Relaxed crystal structures

V2MoRh9 (R3m), relaxed in r2SCAN:
{"group": "R3m", "cell": {"a": 5.393, "c": 19.493}, "sites": [["V", "3a", 0, 0, 0], ["V", "3a", 0, 0, 0.2175], ["Mo", "3a", 0, 0, 0.4374], ["Rh", "9b", 0.1668, 0.8332, 0.3283], ["Rh", "9b", 0.1672, 0.8328, 0.5514], ["Rh", "9b", 0.1669, 0.8331, 0.7732]]}

VMo7 (Im-3m), relaxed in r2SCAN:
{"group": "Im-3m", "cell": {"a": 6.263}, "sites": [["V", "2a", 0, 0, 0], ["Mo", "6b", 0, 0.5, 0.5], ["Mo", "8c", 0.25, 0.25, 0.25]]}

Mo3Rh (Pm-3n), relaxed in r2SCAN:
{"group": "Pm-3n", "cell": {"a": 4.954}, "sites": [["Rh", "2a", 0, 0, 0], ["Mo", "6c", 0.25, 0, 0.5]]}

Mo3Rh (Pm-3n), relaxed in PBE:
{"group": "Pm-3n", "cell": {"a": 4.978}, "sites": [["Rh", "2a", 0, 0, 0], ["Mo", "6c", 0.25, 0, 0.5]]}

Mo11Rh (Immm), relaxed in r2SCAN:
{"group": "Immm", "cell": {"a": 4.458, "b": 8.859, "c": 9.425}, "sites": [["Rh", "2a", 0, 0, 0], ["Mo", "2d", 0.5, 0, 0.5], ["Mo", "4h", 0, 0.2559, 0.5], ["Mo", "4i", 0, 0, 0.3321], ["Mo", "4j", 0.5, 0, 0.1708], ["Mo", "8l", 0, 0.255, 0.1682]]}

VMo10Rh (Immm), no spin, relaxed in r2SCAN:
{"group": "Immm", "cell": {"a": 4.442, "b": 8.825, "c": 9.37}, "sites": [["Rh", "2a", 0, 0, 0], ["V", "2d", 0.5, 0, 0.5], ["Mo", "4h", 0, 0.2538, 0.5], ["Mo", "4i", 0, 0, 0.3338], ["Mo", "4j", 0.5, 0, 0.1729], ["Mo", "8l", 0, 0.2555, 0.1673]]}

VMo11 (Immm), relaxed in r2SCAN:
{"group": "Immm", "cell": {"a": 4.438, "b": 8.874, "c": 9.404}, "sites": [["V", "2a", 0, 0, 0], ["Mo", "2d", 0.5, 0, 0.5], ["Mo", "4h", 0, 0.2519, 0.5], ["Mo", "4i", 0, 0, 0.332], ["Mo", "4j", 0.5, 0, 0.1653], ["Mo", "8l", 0, 0.2487, 0.166]]}
